Relaxed structures from a DFT study of interstitial H in amorphous In-Ga-Zn oxide (In:Ga:Zn = 3:1:1)

They can include metastable forms and reference structures, such as a clean host or a free molecule. Learned potentials proposed many of the starting structures, and made any amorphous part.

A periodic cell (Ga14HIn42O98Zn14, charge -1), relaxed in HSE06:
169
Lattice="13.011 0 0 0 13.011 0 0 0 13.011" pbc="T T T"
O 5.028 9.705 0.043
Zn 0.848 8.174 0.099
O 10.017 7.736 0.183
In 6.119 0.702 0.432
In 1.421 2.931 0.424
O 12.451 9.502 0.484
O 2.611 4.69 0.745
In 11.172 3.255 0.842
Ga 3.674 10.921 0.795
In 8.679 11.226 0.807
Zn 6.575 8.639 0.87
O 12.792 0.197 0.987
In 4.388 3.53 1.105
In 7.622 3.499 1.093
O 6.066 5.065 1.196
In 0.416 11.258 1.167
Zn 10.937 8.753 1.433
O 10.038 1.541 1.479
O 9.553 4.476 1.489
O 2.291 11.914 1.54
O 4.858 12.323 1.603
O 5.939 2.335 1.714
O 10.582 11.295 1.685
O 7.652 12.81 1.719
O 12.956 3.076 1.835
O 1.252 7.574 1.919
O 7.882 9.606 1.861
O 2.715 2.27 2.05
Zn 11.279 0.204 2.089
O 3.4 9.665 2.447
In 2.184 5.88 2.466
O 5.806 7.742 2.548
In 3.201 0.333 2.682
Ga 5.717 5.934 2.789
Zn 8.779 1.287 2.908
O 4.04 5.094 3.022
O 0.088 10.538 3.12
O 7.929 3.21 3.21
O 10.493 8.781 3.286
In 6.314 12.289 3.285
In 1.62 9.076 3.432
Ga 4.814 9.057 3.374
In 1.085 2.641 3.588
In 10.893 10.784 3.745
In 9.644 4.355 3.784
O 1.364 4.641 3.844
In 8.183 8.916 3.777
O 6 10.361 3.945
O 11.415 5.396 3.993
O 11.684 12.819 3.982
O 4.705 0.358 4.131
O 8.755 6.766 4.091
O 1.601 0.591 4.168
Zn 10.675 7.153 4.261
O 8.87 10.883 4.263
O 7.753 0.431 4.419
O 9.944 2.299 4.442
O 6.14 5.394 4.487
O 1.67 7.33 4.651
In 0.477 11.9 4.834
In 4.39 4.348 5.007
In 0.192 5.8 5.083
O 4.327 8.639 5.099
In 7.716 2.413 5.188
O 3.113 2.675 5.267
O 1.52 10.153 5.331
In 11.289 1.21 5.55
O 12.967 2.584 5.483
Ga 4.413 1.334 5.618
O 7.263 8.461 5.707
Ga 8.359 11.971 5.663
O 8.611 4.333 5.79
In 7.577 6.272 5.754
O 11.929 7.426 5.841
O 11.789 10.652 5.759
O 5.69 2.672 6
In 5.583 10.015 6.058
In 3.051 7.615 6.311
O 6.595 11.9 6.305
In 1.579 1.469 6.352
O 3.609 5.59 6.424
In 0.087 9.093 6.438
O 9.87 12.867 6.412
O 0.072 0.033 6.711
O 3.314 0.371 6.776
O 0.707 5.207 6.989
O 8.993 10.628 6.995
Ga 10.737 11.006 7.247
O 8.084 2.138 7.289
Ga 9.442 3.693 7.378
O 10.849 4.91 7.366
O 10.808 2.283 7.482
In 12.491 3.637 7.542
O 6.607 5.517 7.479
O 8.992 7.044 7.564
O 1.49 8.107 7.56
O 3.876 10.38 7.559
In 11.103 6.894 7.704
In 8.138 8.942 7.652
In 2.538 4.591 7.887
In 6.458 3.363 8.038
O 11.461 9.215 7.991
O 1.475 2.759 8.05
O 4.388 7.638 8.082
O 6.283 9.783 8.061
Ga 3.298 12.034 8.061
Zn 6.55 11.797 8.243
In 9.495 0.75 8.303
Ga 5.126 6.024 8.532
O 4.567 4.209 8.67
Zn 12.945 12.632 8.702
O 10.951 12.004 8.808
O 8.441 4.091 8.961
Ga 4.655 9.303 8.952
O 4.866 12.605 8.953
O 1.798 11.982 9.115
H 4.708 0.496 9.268
In 8.124 6.097 9.258
O 8.035 12.521 9.272
O 12.196 7.033 9.51
O 2.456 5.799 9.584
In 1.625 7.698 9.583
O 8.527 9.286 9.629
O 12.392 3.758 9.654
Ga 11.868 8.9 9.789
O 6.364 2.415 9.989
O 6.216 6.359 10.011
O 12.785 0.965 10.105
O 3.384 1.792 10.085
In 1.349 2.368 10.149
O 0.553 9.391 10.138
O 9.444 1.722 10.207
Zn 11.281 2.335 10.329
O 3.275 8.995 10.29
In 9.277 11.138 10.306
Zn 7.319 0.773 10.634
O 9.456 6.588 10.705
Ga 4.732 2.799 10.822
Zn 8.2 3.213 10.817
In 12.619 5.397 10.94
In 1.861 10.805 10.929
O 10.725 9.636 10.973
In 5.896 10.677 11.2
O 1.259 3.971 11.544
In 8.841 8.435 11.551
Zn 3.32 0.54 11.734
In 2.754 5.494 11.71
O 1.03 6.842 11.678
O 6.348 12.611 11.742
O 4.596 4.372 11.756
O 0.172 11.699 11.892
O 3.498 11.696 11.936
O 7.97 10.328 12.045
Ga 12.844 0.515 12.124
O 1.524 1.337 12.135
In 6.049 5.904 12.088
Ga 3.766 8.668 12.104
O 9.976 12.133 12.08
O 11.496 1.877 12.239
O 7.864 4.586 12.161
Zn 11.482 10.797 12.294
O 11.338 4.809 12.42
O 4.131 6.939 12.362
Zn 9.657 0.997 12.507
O 4.518 1.878 12.518
O 7.892 1.881 12.533
O 7.282 7.435 12.603
In 9.527 5.813 12.733
O 2.277 9.542 12.787

A periodic cell (Ga14In42O98Zn14), relaxed in r2SCAN:
168
Lattice="13.011 0 0 0 13.011 0 0 0 13.011" pbc="T T T"
Zn 0.834 8.143 0.029
O 10.019 7.767 0.114
O 5.08 9.728 0.137
In 6.173 0.812 0.448
In 1.345 2.886 0.481
O 12.477 9.467 0.483
In 8.636 11.256 0.726
O 2.549 4.671 0.778
Zn 6.657 8.606 0.843
In 11.106 3.253 0.872
Ga 3.751 10.944 0.922
O 12.82 0.212 1.021
In 4.335 3.527 1.101
In 7.587 3.54 1.134
O 6.046 5.074 1.167
In 0.399 11.257 1.189
Zn 10.914 8.747 1.405
O 10.029 1.514 1.471
O 9.498 4.535 1.503
O 10.598 11.266 1.608
O 2.299 11.873 1.59
O 4.888 12.346 1.635
O 7.662 12.822 1.73
O 5.853 2.353 1.819
O 1.257 7.548 1.835
O 7.946 9.6 1.802
O 12.889 3.072 1.907
Zn 11.273 0.214 2.084
O 2.664 2.234 2.092
O 3.4 9.591 2.389
In 2.134 5.85 2.535
O 5.884 7.716 2.531
In 3.231 0.329 2.738
Ga 5.719 5.907 2.783
Zn 8.782 1.28 2.894
O 4.037 5.07 3.008
O 0.047 10.502 3.118
O 7.916 3.192 3.221
O 10.468 8.753 3.263
Ga 4.812 8.982 3.331
In 6.348 12.264 3.299
In 1.576 9.018 3.368
In 1.041 2.561 3.633
In 8.181 8.876 3.729
In 10.87 10.777 3.702
In 9.603 4.405 3.776
O 1.413 4.544 3.936
O 5.998 10.298 3.878
O 11.438 5.373 3.957
O 11.695 12.806 3.972
O 8.783 6.674 4.07
O 4.72 0.264 4.219
O 1.641 0.515 4.247
Zn 10.7 7.133 4.233
O 8.844 10.873 4.221
O 7.785 0.406 4.433
O 9.95 2.312 4.434
O 6.147 5.354 4.473
O 1.686 7.195 4.516
In 0.48 11.834 4.845
In 4.399 4.256 4.962
In 0.162 5.714 5.108
O 4.33 8.544 5.064
In 7.754 2.391 5.195
O 3.151 2.574 5.345
O 1.52 10.039 5.276
In 11.27 1.196 5.542
O 12.995 2.486 5.546
Ga 8.379 11.954 5.645
Ga 4.498 1.269 5.706
O 7.282 8.43 5.661
O 11.756 10.642 5.74
O 8.604 4.312 5.826
In 7.571 6.234 5.752
O 11.917 7.388 5.833
O 5.733 2.663 5.999
In 5.576 9.975 5.977
In 2.994 7.479 6.201
O 6.589 11.829 6.264
In 1.668 1.333 6.418
O 3.65 5.493 6.421
In 0.037 9.086 6.42
O 9.897 12.83 6.429
O 0.168 12.907 6.78
O 3.523 0.405 7.031
O 0.736 5.195 7.035
O 8.974 10.611 6.979
Ga 10.721 11.052 7.241
O 8.095 2.073 7.296
Ga 9.459 3.673 7.398
O 10.881 4.881 7.354
O 10.81 2.251 7.492
In 12.512 3.578 7.533
O 6.558 5.507 7.486
O 8.967 6.959 7.549
O 1.464 8.05 7.47
O 3.869 10.421 7.498
In 8.189 8.874 7.611
In 11.071 6.876 7.711
In 2.572 4.451 7.858
In 6.482 3.343 8.008
O 11.465 9.214 7.999
O 6.265 9.58 8.027
O 1.452 2.674 8.061
O 4.148 7.508 8.113
Zn 6.66 11.567 8.164
Ga 3.572 12.08 8.33
In 9.496 0.753 8.361
Ga 5.073 5.965 8.543
O 4.566 4.133 8.733
Ga 4.587 9.181 8.687
Zn 0.002 12.614 8.737
O 10.954 11.994 8.836
O 8.424 4.026 8.962
O 7.999 12.5 9.199
In 8.083 6.023 9.289
O 1.961 12.025 9.257
In 1.371 7.416 9.421
O 5.172 12.139 9.369
O 12.198 7.04 9.511
O 2.434 5.672 9.585
O 8.548 9.332 9.575
O 12.398 3.727 9.655
Ga 11.93 8.975 9.793
O 6.312 2.396 9.961
O 6.157 6.409 9.99
O 0.717 9.323 10.033
Zn 6.528 0.507 10.1
O 12.768 0.915 10.131
O 3.314 1.792 10.097
In 1.3 2.366 10.186
O 9.487 1.692 10.284
In 9.251 11.189 10.299
Zn 11.274 2.341 10.355
O 4.359 9.441 10.485
O 9.481 6.614 10.64
Ga 4.656 2.853 10.738
Zn 8.099 3.01 10.888
In 12.533 5.34 10.988
O 10.761 9.679 10.968
In 1.862 10.841 10.993
In 5.644 10.941 11.384
In 8.83 8.462 11.483
O 1.167 3.946 11.616
O 0.975 6.804 11.625
Zn 3.315 0.578 11.744
O 4.531 4.377 11.746
In 2.684 5.466 11.751
O 6.548 12.69 11.804
O 0.145 11.666 11.92
O 7.807 10.319 11.956
O 3.603 11.727 12.034
Ga 12.825 0.499 12.142
O 7.806 4.592 12.055
In 6.026 5.872 12.059
O 9.922 12.125 12.099
O 1.521 1.298 12.168
Ga 3.891 8.65 12.157
O 11.512 1.875 12.264
Zn 9.594 1.024 12.419
O 11.227 4.784 12.428
O 4.112 6.911 12.354
Zn 11.42 10.794 12.393
O 4.552 1.895 12.484
O 7.315 7.388 12.574
O 2.293 9.444 12.57
O 7.907 1.994 12.697
In 9.426 5.838 12.703
